Relaxed structures from a DFT study of P at the coincidence interface of Ru(0001) with Ta-terminated WC-type TaN(0001)

They can include metastable forms and reference structures, such as a clean host or a free molecule. Learned potentials proposed many of the starting structures, and made any amorphous part.

A periodic cell (N39PRu95Ta52), relaxed in r2SCAN with the first 42 atoms held:
187
Lattice="10.8172 0 0 -5.4086 9.368 0 -5.4086 3.1227 23.8692" pbc="T T T"
Ru -0.046 1.542 0.071
Ru 8.016 1.461 0.108
Ru 2.66 1.69 0.108
Ru -1.348 3.868 0.1
Ru 1.404 4 0.096
Ru -2.651 6.147 0.096
Ru -0.004 6.244 0.089
Ru 5.537 6.213 0.108
Ru 2.725 6.268 0.1
Ru -4.056 8.632 0.071
Ru -1.39 8.596 0.1
Ru 1.235 8.585 0.096
Ru 4.089 8.559 0.071
Ru 5.303 1.584 0.248
Ru 6.787 3.802 0.248
Ru 4.124 3.978 0.248
N 0.848 2.87 20.222
N -6.237 6.509 20.219
N -3.352 7.193 20.222
N 2.492 8.669 20.222
N -5.413 9.367 20.196
N -2.526 10.082 20.219
N -7.475 11.509 20.219
N 3.747 3.616 20.254
N -4.156 4.309 20.254
N -1.231 5.017 20.259
N 1.672 5.795 20.259
N -0.453 7.92 20.259
N 0.396 10.807 20.254
Ta 5.404 3.121 21.706
Ta -2.441 3.787 21.707
Ta 0.52 4.522 21.709
Ta 3.342 5.363 21.707
Ta -4.619 5.99 21.709
Ta -1.757 6.651 21.709
Ta 1.225 7.559 21.709
Ta -6.657 8.221 21.673
Ta -3.798 8.862 21.673
Ta -0.914 9.583 21.707
Ta -8.734 10.367 21.709
Ta -5.783 11.017 21.673
Ta -2.886 11.743 21.709
Ru -1.356 2.298 2.25
Ru 0.018 4.671 2.23
Ru -1.337 7.024 2.224
Ru 1.379 7.022 2.224
Ru -5.387 9.359 2.243
Ru 1.342 2.342 2.267
Ru 6.777 2.292 2.322
Ru 4.042 2.362 2.325
Ru -2.672 4.657 2.276
Ru 2.735 4.699 2.27
Ru 5.472 4.693 2.326
Ru -4.012 7.039 2.266
Ru 4.124 7.014 2.254
Ru 2.734 9.331 2.266
Ru -2.701 9.399 2.255
Ru 0 9.359 2.272
Ru 0.044 6.235 4.346
Ru 0.031 1.542 4.378
Ru 5.443 1.543 4.41
Ru 8.153 1.525 4.385
Ru 2.729 1.553 4.383
Ru -1.307 3.88 4.368
Ru 1.392 3.896 4.365
Ru 4.113 3.9 4.41
Ru 6.816 3.883 4.412
Ru -2.651 6.237 4.371
Ru 2.758 6.237 4.371
Ru 5.471 6.246 4.394
Ru -4.01 8.583 4.383
Ru -1.318 8.581 4.37
Ru 1.395 8.565 4.367
Ru 4.106 8.566 4.384
Ru -1.299 2.3 6.515
Ru 1.399 2.312 6.524
Ru 4.118 2.317 6.547
Ru -2.632 4.686 6.528
Ru 0.06 4.661 6.506
Ru 2.787 4.668 6.506
Ru -1.291 7.026 6.504
Ru 1.433 6.993 6.509
Ru 4.137 6.995 6.548
Ru 0.078 9.346 6.537
Ru -5.346 9.351 6.541
Ru -2.639 9.363 6.543
Ru 6.834 2.329 6.556
Ru 5.495 4.671 6.552
Ru -3.971 7.017 6.553
Ru 2.77 9.332 6.55
Ru -1.291 3.851 8.615
Ru 1.446 3.865 8.582
Ru 4.174 3.856 8.648
Ru 0.083 6.232 8.592
Ru 2.834 6.182 8.644
Ru -1.259 8.608 8.637
Ru 0.043 1.519 8.671
Ru 5.502 1.541 8.662
Ru 8.181 1.502 8.664
Ru 2.741 1.564 8.666
Ru 6.893 3.917 8.701
Ru 5.534 6.226 8.679
Ru -2.598 6.273 8.663
Ru 1.455 8.497 8.651
Ru 4.152 8.542 8.667
Ru -3.972 8.584 8.671
P 0.073 4.614 10.388
Ru 2.876 4.533 10.748
Ru -1.397 2.259 10.83
Ru 4.199 2.282 10.825
Ru 6.815 2.337 10.792
Ru 1.263 2.433 10.844
Ru 1.47 6.734 10.773
Ru 4.207 6.926 10.82
Ru -3.857 7.061 10.839
Ru -1.156 7.158 10.756
Ru 2.778 9.207 10.828
Ru -5.336 9.342 10.845
Ru -2.597 9.429 10.811
Ru 0.195 9.383 10.776
Ru 5.532 4.613 10.855
Ru -2.362 4.784 10.874
Ta 0.335 4.594 12.909
Ta 2.47 2.409 13.067
Ta 5.335 3.122 13.098
Ta -2.578 3.781 13.112
Ta 3.257 5.417 13.068
Ta -4.686 6.018 13.082
Ta -1.862 6.695 13.107
Ta 1.154 7.562 13.084
Ta -6.707 8.229 13.094
Ta -3.827 8.881 13.092
Ta -0.95 9.581 13.066
Ta 2.044 10.365 13.07
Ta -5.815 11.019 13.097
N 0.798 2.909 14.499
N 3.692 3.644 14.525
N -1.31 5.037 14.51
N 1.588 5.802 14.485
N -0.513 7.927 14.54
N 0.355 10.815 14.527
N -2.108 2.149 14.562
N -4.221 4.33 14.555
N 4.522 6.521 14.564
N -3.414 7.21 14.581
N 2.443 8.675 14.558
N -5.453 9.377 14.578
N -2.564 10.099 14.551
Ta 2.455 2.425 15.943
Ta 0.373 4.579 15.911
Ta 3.28 5.303 15.946
Ta 1.19 7.458 15.948
Ta 5.364 3.132 15.957
Ta -2.535 3.843 15.96
Ta -4.624 6.01 15.964
Ta -1.714 6.727 15.96
Ta -6.705 8.18 15.962
Ta -3.79 8.898 15.963
Ta -0.886 9.618 15.951
Ta 2.033 10.334 15.955
Ta -5.861 11.063 15.955
N 0.806 2.904 17.375
N 3.713 3.618 17.389
N -4.19 4.323 17.397
N -1.27 5.043 17.386
N 1.625 5.774 17.379
N -6.276 6.49 17.392
N -3.36 7.204 17.396
N -0.455 7.93 17.393
N 2.453 8.655 17.389
N -5.44 9.377 17.387
N -2.527 10.101 17.387
N 0.378 10.814 17.392
N -7.52 11.533 17.39
Ta 5.39 3.125 18.833
Ta -2.507 3.838 18.829
Ta 0.406 4.57 18.822
Ta 3.31 5.297 18.825
Ta -4.592 6.002 18.829
Ta -1.683 6.718 18.833
Ta 1.22 7.452 18.83
Ta -6.679 8.173 18.815
Ta -3.764 8.887 18.815
Ta -0.86 9.608 18.828
Ta -8.762 10.33 18.826
Ta -5.837 11.054 18.811
Ta -2.928 11.78 18.821

A periodic cell (N39PRu95Ta52), relaxed in r2SCAN with the first 42 atoms held:
187
Lattice="10.8172 0 0 -5.4086 9.368 0 -5.4086 3.1227 23.8692" pbc="T T T"
Ru -0.046 1.542 0.071
Ru 8.016 1.461 0.108
Ru 2.66 1.69 0.108
Ru -1.348 3.868 0.1
Ru 1.404 4 0.096
Ru -2.651 6.147 0.096
Ru -0.004 6.244 0.089
Ru 5.537 6.213 0.108
Ru 2.725 6.268 0.1
Ru -4.056 8.632 0.071
Ru -1.39 8.596 0.1
Ru 1.235 8.585 0.096
Ru 4.089 8.559 0.071
Ru 5.303 1.584 0.248
Ru 6.787 3.802 0.248
Ru 4.124 3.978 0.248
N 0.848 2.87 20.222
N -6.237 6.509 20.219
N -3.352 7.193 20.222
N 2.492 8.669 20.222
N -5.413 9.367 20.196
N -2.526 10.082 20.219
N -7.475 11.509 20.219
N 3.747 3.616 20.254
N -4.156 4.309 20.254
N -1.231 5.017 20.259
N 1.672 5.795 20.259
N -0.453 7.92 20.259
N 0.396 10.807 20.254
Ta 5.404 3.121 21.706
Ta -2.441 3.787 21.707
Ta 0.52 4.522 21.709
Ta 3.342 5.363 21.707
Ta -4.619 5.99 21.709
Ta -1.757 6.651 21.709
Ta 1.225 7.559 21.709
Ta -6.657 8.221 21.673
Ta -3.798 8.862 21.673
Ta -0.914 9.583 21.707
Ta -8.734 10.367 21.709
Ta -5.783 11.017 21.673
Ta -2.886 11.743 21.709
Ru -1.376 2.295 2.249
Ru 0.001 4.669 2.229
Ru -1.354 7.02 2.223
Ru 1.358 7.017 2.226
Ru -5.407 9.358 2.243
Ru 1.322 2.342 2.264
Ru 6.756 2.288 2.319
Ru 4.021 2.359 2.323
Ru -2.691 4.656 2.279
Ru 2.716 4.695 2.273
Ru 5.449 4.69 2.329
Ru -4.032 7.037 2.264
Ru 4.103 7.011 2.254
Ru 2.713 9.325 2.265
Ru -2.721 9.398 2.252
Ru -0.02 9.356 2.273
Ru 0.003 1.539 4.379
Ru 5.403 1.536 4.41
Ru 8.121 1.515 4.383
Ru 2.69 1.554 4.382
Ru -1.341 3.876 4.364
Ru 1.356 3.895 4.367
Ru 4.065 3.9 4.411
Ru 6.78 3.877 4.407
Ru -2.686 6.236 4.375
Ru 0.006 6.228 4.351
Ru 2.72 6.232 4.384
Ru 5.432 6.244 4.391
Ru -4.045 8.579 4.378
Ru -1.352 8.576 4.368
Ru 1.358 8.556 4.369
Ru 4.071 8.56 4.383
Ru -1.355 2.287 6.503
Ru 1.353 2.33 6.549
Ru 4.06 2.32 6.542
Ru 6.783 2.309 6.524
Ru -2.689 4.666 6.527
Ru -0.001 4.659 6.513
Ru 2.713 4.653 6.537
Ru 5.427 4.674 6.54
Ru -4.036 7.014 6.53
Ru -1.327 7.024 6.506
Ru 1.368 6.975 6.524
Ru 4.089 6.985 6.548
Ru -5.391 9.341 6.543
Ru 0.025 9.337 6.531
Ru 2.72 9.319 6.55
Ru -2.697 9.366 6.542
Ru 5.446 1.539 8.644
Ru -1.364 3.808 8.57
Ru 6.792 3.872 8.645
Ru -0.003 6.21 8.629
Ru 1.391 8.484 8.638
Ru -1.334 8.621 8.622
Ru -0.01 1.525 8.654
Ru 8.121 1.475 8.657
Ru 2.688 1.577 8.665
Ru 1.301 3.895 8.656
Ru 4.105 3.857 8.658
Ru 2.764 6.171 8.652
Ru 5.473 6.221 8.684
Ru -2.655 6.267 8.653
Ru 4.093 8.527 8.666
Ru -4.034 8.577 8.666
P -2.906 4.828 10.536
Ru -1.186 7.247 10.746
Ru 0.138 9.385 10.744
Ru -1.437 2.202 10.802
Ru 4.165 2.281 10.823
Ru 6.763 2.274 10.797
Ru 1.218 2.421 10.829
Ru 2.766 4.513 10.764
Ru -0.574 4.76 10.842
Ru 1.389 6.69 10.765
Ru 4.137 6.904 10.829
Ru 2.712 9.159 10.821
Ru -5.391 9.367 10.839
Ru -2.685 9.475 10.807
Ru 5.496 4.614 10.942
Ru -3.921 7.053 10.857
Ta -2.485 3.833 12.993
Ta 2.504 2.394 13.063
Ta 5.373 3.13 13.105
Ta 0.499 4.561 13.072
Ta 3.302 5.391 13.075
Ta -4.655 6.043 13.11
Ta -1.751 6.659 13.096
Ta 1.204 7.563 13.078
Ta -6.679 8.244 13.09
Ta -3.813 8.879 13.089
Ta -0.942 9.573 13.058
Ta 2.083 10.395 13.054
Ta -5.798 11.05 13.092
N -2.079 2.189 14.521
N 3.731 3.635 14.531
N -4.183 4.33 14.537
N -1.234 5.031 14.517
N 1.653 5.82 14.537
N -0.471 7.923 14.53
N 0.388 10.82 14.521
N 0.84 2.895 14.551
N 4.56 6.527 14.566
N -3.368 7.206 14.564
N 2.478 8.688 14.555
N -5.428 9.387 14.572
N -2.534 10.089 14.552
Ta -2.504 3.85 15.93
Ta 0.411 4.58 15.95
Ta -0.857 9.616 15.947
Ta 2.06 10.344 15.944
Ta 2.485 2.419 15.951
Ta 5.395 3.132 15.954
Ta 3.316 5.307 15.955
Ta -4.589 6.01 15.964
Ta -1.681 6.725 15.955
Ta 1.226 7.466 15.954
Ta -6.677 8.188 15.96
Ta -3.762 8.896 15.96
Ta -5.834 11.067 15.954
N 0.828 2.898 17.388
N 3.735 3.617 17.392
N -4.164 4.323 17.39
N -1.256 5.045 17.388
N 1.652 5.781 17.393
N -6.253 6.493 17.392
N -3.337 7.205 17.393
N -0.434 7.932 17.392
N 2.474 8.661 17.388
N -5.42 9.379 17.386
N -2.507 10.099 17.387
N 0.399 10.815 17.388
N -7.503 11.541 17.381
Ta 5.401 3.125 18.831
Ta -2.497 3.839 18.824
Ta 0.416 4.572 18.832
Ta 3.322 5.298 18.829
Ta -4.581 6.002 18.827
Ta -1.673 6.719 18.832
Ta 1.231 7.455 18.833
Ta -6.668 8.175 18.814
Ta -3.754 8.887 18.814
Ta -0.849 9.609 18.826
Ta -8.752 10.333 18.822
Ta -5.829 11.055 18.811
Ta -2.917 11.78 18.824

A periodic cell (N39PRu95Ta52), relaxed in r2SCAN with the first 42 atoms held:
187
Lattice="10.8172 0 0 -5.4086 9.368 0 -5.4086 3.1227 23.8692" pbc="T T T"
Ru -0.046 1.542 0.071
Ru 8.016 1.461 0.108
Ru 2.66 1.69 0.108
Ru -1.348 3.868 0.1
Ru 1.404 4 0.096
Ru -2.651 6.147 0.096
Ru -0.004 6.244 0.089
Ru 5.537 6.213 0.108
Ru 2.725 6.268 0.1
Ru -4.056 8.632 0.071
Ru -1.39 8.596 0.1
Ru 1.235 8.585 0.096
Ru 4.089 8.559 0.071
Ru 5.303 1.584 0.248
Ru 6.787 3.802 0.248
Ru 4.124 3.978 0.248
N 0.848 2.87 20.222
N -6.237 6.509 20.219
N -3.352 7.193 20.222
N 2.492 8.669 20.222
N -5.413 9.367 20.196
N -2.526 10.082 20.219
N -7.475 11.509 20.219
N 3.747 3.616 20.254
N -4.156 4.309 20.254
N -1.231 5.017 20.259
N 1.672 5.795 20.259
N -0.453 7.92 20.259
N 0.396 10.807 20.254
Ta 5.404 3.121 21.706
Ta -2.441 3.787 21.707
Ta 0.52 4.522 21.709
Ta 3.342 5.363 21.707
Ta -4.619 5.99 21.709
Ta -1.757 6.651 21.709
Ta 1.225 7.559 21.709
Ta -6.657 8.221 21.673
Ta -3.798 8.862 21.673
Ta -0.914 9.583 21.707
Ta -8.734 10.367 21.709
Ta -5.783 11.017 21.673
Ta -2.886 11.743 21.709
Ru -0.004 4.67 2.222
Ru -1.357 7.02 2.223
Ru 1.356 7.018 2.225
Ru -5.412 9.357 2.238
Ru -1.381 2.297 2.256
Ru 1.319 2.341 2.264
Ru 6.752 2.291 2.33
Ru 4.018 2.359 2.321
Ru -2.693 4.655 2.27
Ru 2.713 4.693 2.273
Ru 5.447 4.691 2.326
Ru -4.036 7.037 2.261
Ru 4.098 7.012 2.255
Ru 2.71 9.326 2.261
Ru -2.726 9.398 2.252
Ru -0.024 9.357 2.271
Ru -0.009 1.542 4.371
Ru 5.398 1.538 4.405
Ru 8.114 1.518 4.382
Ru 2.683 1.553 4.384
Ru -1.355 3.878 4.371
Ru 1.346 3.892 4.372
Ru 4.056 3.896 4.418
Ru 6.772 3.878 4.411
Ru -2.694 6.234 4.363
Ru 0 6.227 4.352
Ru 2.712 6.231 4.374
Ru 5.425 6.24 4.384
Ru -4.054 8.58 4.371
Ru -1.359 8.572 4.364
Ru 1.35 8.558 4.372
Ru 4.064 8.558 4.377
Ru -1.37 2.305 6.529
Ru 1.332 2.314 6.543
Ru 4.048 2.316 6.538
Ru 6.762 2.315 6.548
Ru -0.019 4.643 6.507
Ru 2.702 4.649 6.543
Ru -2.701 4.675 6.528
Ru 5.418 4.657 6.545
Ru -4.046 7.017 6.54
Ru -1.347 7.018 6.509
Ru 1.367 6.988 6.522
Ru 4.075 6.992 6.54
Ru -5.408 9.345 6.532
Ru 0.014 9.348 6.533
Ru 2.711 9.307 6.531
Ru -2.704 9.355 6.538
Ru 8.091 1.463 8.627
Ru -1.405 3.855 8.624
Ru 1.315 3.854 8.633
Ru 0.002 6.196 8.584
Ru 2.741 6.183 8.642
Ru -2.691 6.272 8.619
Ru 1.384 8.513 8.643
Ru -1.321 8.608 8.627
Ru -0.054 1.532 8.655
Ru 2.67 1.539 8.658
Ru 5.425 1.547 8.665
Ru 4.055 3.863 8.679
Ru 6.772 3.867 8.694
Ru 5.451 6.21 8.659
Ru 4.089 8.531 8.66
Ru -4.055 8.592 8.657
P 6.74 2.358 10.719
Ru -0.126 4.65 10.678
Ru 1.372 6.832 10.709
Ru -1.228 7.087 10.678
Ru 1.261 2.347 10.819
Ru 3.972 2.315 10.81
Ru 2.681 4.567 10.783
Ru -2.68 4.838 10.798
Ru 4.139 6.896 10.828
Ru -3.971 7.071 10.802
Ru -5.425 9.353 10.835
Ru -2.647 9.393 10.81
Ru 0.151 9.418 10.82
Ru -1.652 2.313 10.874
Ru 5.427 4.558 10.87
Ru 2.747 9.098 10.855
Ta 2.083 10.407 13.041
Ta 2.518 2.395 13.089
Ta 5.409 3.106 13.064
Ta -2.436 3.827 13.087
Ta 0.54 4.569 13.077
Ta 3.326 5.392 13.076
Ta -4.63 6.023 13.073
Ta -1.771 6.688 13.086
Ta 1.215 7.603 13.079
Ta -6.667 8.241 13.092
Ta -3.809 8.881 13.088
Ta -0.929 9.583 13.081
Ta -5.78 11.052 13.07
N 3.763 3.631 14.519
N -4.164 4.326 14.527
N -1.239 5.04 14.519
N 1.666 5.825 14.537
N -0.458 7.933 14.538
N 2.491 8.704 14.545
N 0.393 10.817 14.529
N -2.064 2.169 14.55
N 0.847 2.895 14.553
N 4.57 6.529 14.563
N -3.367 7.212 14.56
N -5.422 9.392 14.57
N -2.534 10.093 14.563
Ta 5.405 3.134 15.946
Ta 0.419 4.584 15.949
Ta 2.067 10.346 15.944
Ta 2.494 2.422 15.955
Ta -2.498 3.849 15.953
Ta 3.327 5.309 15.952
Ta -4.584 6.011 15.954
Ta -1.675 6.729 15.953
Ta 1.234 7.468 15.951
Ta -6.669 8.188 15.958
Ta -3.759 8.898 15.96
Ta -0.852 9.619 15.955
Ta -5.826 11.067 15.953
N 0.833 2.901 17.388
N 3.743 3.619 17.39
N -4.164 4.325 17.391
N -1.248 5.049 17.392
N 1.659 5.783 17.392
N -6.246 6.494 17.389
N -3.333 7.205 17.391
N -0.43 7.932 17.393
N 2.479 8.662 17.387
N -5.416 9.379 17.386
N -2.503 10.1 17.39
N 0.404 10.817 17.389
N -7.497 11.538 17.386
Ta 5.404 3.126 18.831
Ta -2.494 3.84 18.827
Ta 0.42 4.573 18.832
Ta 3.326 5.298 18.828
Ta -4.579 6.003 18.825
Ta -1.67 6.72 18.833
Ta 1.235 7.456 18.832
Ta -6.666 8.175 18.813
Ta -3.752 8.887 18.814
Ta -0.847 9.61 18.828
Ta -8.749 10.333 18.823
Ta -5.826 11.055 18.812
Ta -2.914 11.781 18.825

A periodic cell (N39PRu95Ta52), relaxed in r2SCAN with the first 42 atoms held:
187
Lattice="10.8172 0 0 -5.4086 9.368 0 -5.4086 3.1227 23.8692" pbc="T T T"
Ru -0.046 1.542 0.071
Ru 8.016 1.461 0.108
Ru 2.66 1.69 0.108
Ru -1.348 3.868 0.1
Ru 1.404 4 0.096
Ru -2.651 6.147 0.096
Ru -0.004 6.244 0.089
Ru 5.537 6.213 0.108
Ru 2.725 6.268 0.1
Ru -4.056 8.632 0.071
Ru -1.39 8.596 0.1
Ru 1.235 8.585 0.096
Ru 4.089 8.559 0.071
Ru 5.303 1.584 0.248
Ru 6.787 3.802 0.248
Ru 4.124 3.978 0.248
N 0.848 2.87 20.222
N -6.237 6.509 20.219
N -3.352 7.193 20.222
N 2.492 8.669 20.222
N -5.413 9.367 20.196
N -2.526 10.082 20.219
N -7.475 11.509 20.219
N 3.747 3.616 20.254
N -4.156 4.309 20.254
N -1.231 5.017 20.259
N 1.672 5.795 20.259
N -0.453 7.92 20.259
N 0.396 10.807 20.254
Ta 5.404 3.121 21.706
Ta -2.441 3.787 21.707
Ta 0.52 4.522 21.709
Ta 3.342 5.363 21.707
Ta -4.619 5.99 21.709
Ta -1.757 6.651 21.709
Ta 1.225 7.559 21.709
Ta -6.657 8.221 21.673
Ta -3.798 8.862 21.673
Ta -0.914 9.583 21.707
Ta -8.734 10.367 21.709
Ta -5.783 11.017 21.673
Ta -2.886 11.743 21.709
Ru -0.011 4.683 2.224
Ru -1.367 7.034 2.221
Ru 1.348 7.03 2.224
Ru -5.42 9.373 2.24
Ru -1.387 2.31 2.254
Ru 6.745 2.303 2.321
Ru 1.311 2.354 2.265
Ru 4.012 2.373 2.323
Ru -2.701 4.67 2.271
Ru 2.705 4.709 2.272
Ru 5.439 4.707 2.324
Ru 4.09 7.028 2.252
Ru -4.044 7.053 2.264
Ru 2.704 9.342 2.273
Ru -2.734 9.413 2.256
Ru -0.034 9.37 2.27
Ru -0.017 6.251 4.343
Ru -0.027 1.566 4.383
Ru 2.67 1.579 4.391
Ru 5.384 1.566 4.415
Ru 8.099 1.551 4.385
Ru -1.367 3.903 4.365
Ru 1.329 3.915 4.367
Ru 4.043 3.922 4.413
Ru 6.751 3.907 4.411
Ru -2.713 6.26 4.365
Ru 2.699 6.255 4.374
Ru 5.409 6.269 4.383
Ru -4.069 8.608 4.376
Ru -1.377 8.602 4.367
Ru 1.335 8.587 4.36
Ru 4.049 8.589 4.382
Ru -1.386 2.345 6.541
Ru 4.036 2.347 6.548
Ru 1.313 2.354 6.549
Ru 6.74 2.359 6.546
Ru -2.73 4.717 6.524
Ru -0.04 4.691 6.506
Ru 2.676 4.688 6.533
Ru 5.383 4.712 6.548
Ru 1.347 7.018 6.496
Ru 4.05 7.039 6.536
Ru -4.07 7.061 6.544
Ru -1.369 7.061 6.509
Ru -5.435 9.379 6.543
Ru -2.729 9.398 6.548
Ru -0.005 9.377 6.526
Ru 2.692 9.373 6.545
Ru 8.071 1.557 8.643
Ru -1.425 3.914 8.609
Ru 1.281 3.904 8.632
Ru 2.713 6.222 8.629
Ru -2.712 6.321 8.632
Ru -0.028 6.253 8.58
Ru 1.369 8.551 8.59
Ru -1.346 8.658 8.627
Ru -0.053 1.567 8.665
Ru 2.655 1.595 8.668
Ru 5.415 1.58 8.675
Ru 4.031 3.897 8.658
Ru 6.727 3.954 8.655
Ru 5.412 6.283 8.678
Ru -4.077 8.634 8.663
Ru 4.009 8.607 8.722
Ru -0.191 4.709 10.689
Ru 1.336 6.806 10.723
Ru -1.248 7.161 10.688
Ru 4.098 2.345 10.814
Ru -1.476 2.351 10.814
Ru 1.21 2.41 10.833
Ru 6.718 2.471 10.819
Ru 2.678 4.593 10.758
Ru 5.364 4.64 10.82
Ru -2.778 4.798 10.757
Ru 4.068 6.926 10.847
Ru -3.975 7.118 10.835
Ru 0.265 9.398 10.796
Ru -2.693 9.466 10.83
P 2.687 8.934 10.871
Ru -5.392 9.413 10.873
Ta -0.896 9.553 13.049
Ta 2.155 10.325 13.017
Ta 2.538 2.354 13.068
Ta 5.427 3.082 13.093
Ta -2.415 3.773 13.062
Ta 0.534 4.53 13.079
Ta 3.343 5.336 13.084
Ta -4.616 5.977 13.069
Ta -1.74 6.627 13.076
Ta 1.218 7.517 13.104
Ta -6.642 8.207 13.097
Ta -3.785 8.845 13.099
Ta -5.75 11.027 13.095
N -2.049 2.137 14.545
N 3.76 3.603 14.53
N -4.144 4.293 14.523
N -1.213 5.007 14.53
N 1.678 5.785 14.543
N -0.44 7.899 14.529
N 0.424 10.788 14.508
N 0.864 2.862 14.559
N 4.588 6.504 14.559
N -3.344 7.176 14.555
N 2.507 8.655 14.555
N -5.398 9.358 14.576
N -2.507 10.063 14.555
Ta 5.417 3.11 15.948
Ta -2.484 3.824 15.947
Ta -0.834 9.595 15.943
Ta 2.082 10.318 15.936
Ta 2.508 2.397 15.953
Ta 0.43 4.557 15.954
Ta 3.339 5.285 15.957
Ta -4.568 5.987 15.953
Ta -1.662 6.704 15.951
Ta 1.246 7.442 15.959
Ta -6.653 8.163 15.963
Ta -3.739 8.873 15.96
Ta -5.813 11.041 15.96
N 0.843 2.883 17.39
N 3.751 3.601 17.391
N -4.153 4.309 17.389
N -1.24 5.032 17.392
N 1.667 5.765 17.394
N -6.236 6.478 17.39
N -3.323 7.188 17.39
N -0.421 7.917 17.391
N 2.489 8.646 17.388
N -5.406 9.361 17.388
N -2.491 10.083 17.387
N 0.414 10.799 17.384
N -7.49 11.52 17.384
Ta 5.409 3.117 18.83
Ta -2.49 3.831 18.826
Ta 0.424 4.564 18.834
Ta 3.331 5.29 18.829
Ta -4.573 5.994 18.825
Ta -1.665 6.711 18.832
Ta 1.239 7.448 18.834
Ta -6.66 8.166 18.815
Ta -3.746 8.879 18.814
Ta -0.841 9.601 18.826
Ta -8.744 10.324 18.822
Ta -5.821 11.046 18.813
Ta -2.909 11.772 18.825
